Relaxed structures from a DFT study of Zr(NEtMe)4 adsorbed on Ru(0001), with a quarter layer of O in hcp hollows (2×2)

They can include metastable forms and reference structures, such as a clean host or a free molecule. Learned potentials proposed many of the starting structures, and made any amorphous part.

A slab (C12H32N4O7Ru112Zr), relaxed in vdW-DF2 with the first 56 atoms held:
168
Lattice="14.7878 0 0 -7.3939 12.8066 0 0 0 32.1222" pbc="T T F"
Ru 4.225 0.61 5.181
Ru 11.619 0.61 5.181
Ru -0.529 1.524 5.181
Ru 6.866 1.524 5.181
Ru 2.113 2.439 5.181
Ru 9.506 2.439 5.181
Ru 4.753 3.354 5.181
Ru 12.147 3.354 5.181
Ru 0 4.269 5.181
Ru 7.394 4.269 5.181
Ru 2.64 5.184 5.181
Ru 10.035 5.184 5.181
Ru -2.113 6.098 5.181
Ru 5.282 6.098 5.181
Ru 0.528 7.013 5.181
Ru 7.922 7.013 5.181
Ru -4.225 7.928 5.181
Ru 3.169 7.928 5.181
Ru -1.584 8.843 5.181
Ru 5.81 8.843 5.181
Ru 1.056 9.757 5.181
Ru 8.45 9.757 5.181
Ru -3.697 10.672 5.181
Ru 3.697 10.672 5.181
Ru -1.056 11.587 5.181
Ru 6.337 11.587 5.181
Ru -5.809 12.502 5.181
Ru 1.584 12.502 5.181
Ru 5.809 0.305 7.384
Ru 13.203 0.305 7.384
Ru 1.056 1.22 7.384
Ru 8.45 1.22 7.384
Ru 3.697 2.135 7.384
Ru 11.09 2.135 7.384
Ru -1.056 3.05 7.384
Ru 6.337 3.05 7.384
Ru 1.584 3.963 7.384
Ru 8.979 3.963 7.384
Ru 4.225 4.878 7.384
Ru 11.619 4.878 7.384
Ru -0.528 5.793 7.384
Ru 6.866 5.793 7.384
Ru 2.113 6.708 7.384
Ru 9.506 6.708 7.384
Ru -2.641 7.623 7.384
Ru 4.753 7.623 7.384
Ru 0 8.537 7.384
Ru 7.394 8.537 7.384
Ru -4.753 9.452 7.384
Ru 2.64 9.452 7.384
Ru -2.113 10.367 7.384
Ru 5.282 10.367 7.384
Ru 0.528 11.282 7.384
Ru 7.922 11.282 7.384
Ru -4.225 12.197 7.384
Ru 3.169 12.197 7.384
Ru 9.505 2.436 9.547
Ru -0.001 4.267 9.546
Ru -4.224 7.925 9.546
Ru 4.224 0.61 9.551
Ru 11.635 0.626 9.614
Ru -0.564 1.533 9.611
Ru 6.872 1.495 9.603
Ru 2.132 2.466 9.616
Ru 12.156 3.316 9.613
Ru 4.717 3.36 9.61
Ru 7.416 4.294 9.608
Ru 2.646 5.154 9.616
Ru 10.003 5.187 9.612
Ru -2.094 6.12 9.613
Ru 5.283 6.103 9.553
Ru 0.499 7.021 9.605
Ru 7.937 6.975 9.605
Ru 3.178 7.973 9.606
Ru -1.584 8.803 9.597
Ru 5.766 8.855 9.599
Ru 1.063 9.758 9.564
Ru 8.474 9.784 9.607
Ru 3.688 10.636 9.603
Ru -3.734 10.679 9.608
Ru -1.042 11.616 9.59
Ru 6.336 11.578 9.553
Ru -5.803 12.47 9.609
Ru 1.556 12.498 9.604
Ru 1.052 1.217 11.673
Ru 6.337 3.053 11.668
Ru 11.62 4.873 11.674
Ru 2.105 6.728 11.678
Ru 4.761 7.697 11.745
Ru 7.406 8.534 11.658
Ru -2.116 10.365 11.651
Ru 3.149 12.154 11.69
Ru 5.912 0.29 11.775
Ru 13.172 0.398 11.775
Ru 8.39 1.144 11.762
Ru 11.198 2.102 11.782
Ru 3.66 2.238 11.789
Ru -1.129 2.966 11.789
Ru 1.689 3.948 11.789
Ru 8.951 4.057 11.785
Ru 4.16 4.795 11.775
Ru 6.99 5.764 11.784
Ru -0.561 5.894 11.782
Ru 9.444 6.626 11.785
Ru -2.533 7.599 11.788
Ru -0.082 8.467 11.761
Ru -4.789 9.547 11.782
Ru 5.23 10.284 11.766
Ru 8.038 11.259 11.789
Ru 0.473 11.397 11.779
Ru -4.3 12.124 11.779
Ru 2.83 9.382 12.175
O 4.229 0.61 12.909
O 9.509 2.426 12.912
O -0.005 4.276 12.911
O 5.296 6.085 12.906
O -4.214 7.925 12.914
O 6.339 11.588 12.909
O 0.84 9.808 13.11
H 1.837 7.223 14.146
H 3.506 12.378 14.218
H 6.765 1.535 14.422
H 3.568 6.864 14.409
N 3.064 8.965 14.389
H 5.168 8.598 14.475
H -1.694 9.803 14.457
H -2.721 11.25 14.475
C 2.744 7.531 14.681
H 4.687 10.281 14.663
C 4.425 9.262 14.943
C -1.925 10.716 15.016
H 10.345 0.977 15.116
H -0.416 7.885 15.065
Zr 1.164 10.433 15.149
N -0.73 11.558 15.188
C 3.375 12.775 15.238
H 12.808 0.692 15.257
H 8.145 1.105 15.429
C 7.067 1.258 15.435
H 2.531 7.389 15.745
H 5.231 0.196 15.76
C 6.303 0.006 15.894
C 12.157 0.094 15.9
N 2.402 11.905 15.931
H -2.352 10.4 15.982
H 5.235 11.928 16.046
H 6.839 2.098 16.098
C -0.286 7.892 16.152
H 0.155 6.924 16.433
C 4.556 9.106 16.476
H -1.288 7.947 16.595
N 0.585 9.009 16.571
H 4.422 8.071 16.796
H 5.561 9.417 16.773
H 12.091 0.597 16.867
H 3.837 9.734 17.004
H -0.94 12.678 16.98
C 2.14 12.326 17.323
H 9.335 0.598 17.38
H 1.258 11.815 17.722
C 0.872 8.994 18.018
H 2.982 12.1 17.99
H 1.732 9.641 18.214
H 1.18 7.978 18.312
H -0.616 10.463 18.654
H -1.176 8.791 18.781
C -0.31 9.444 18.906
H -0.022 9.421 19.961
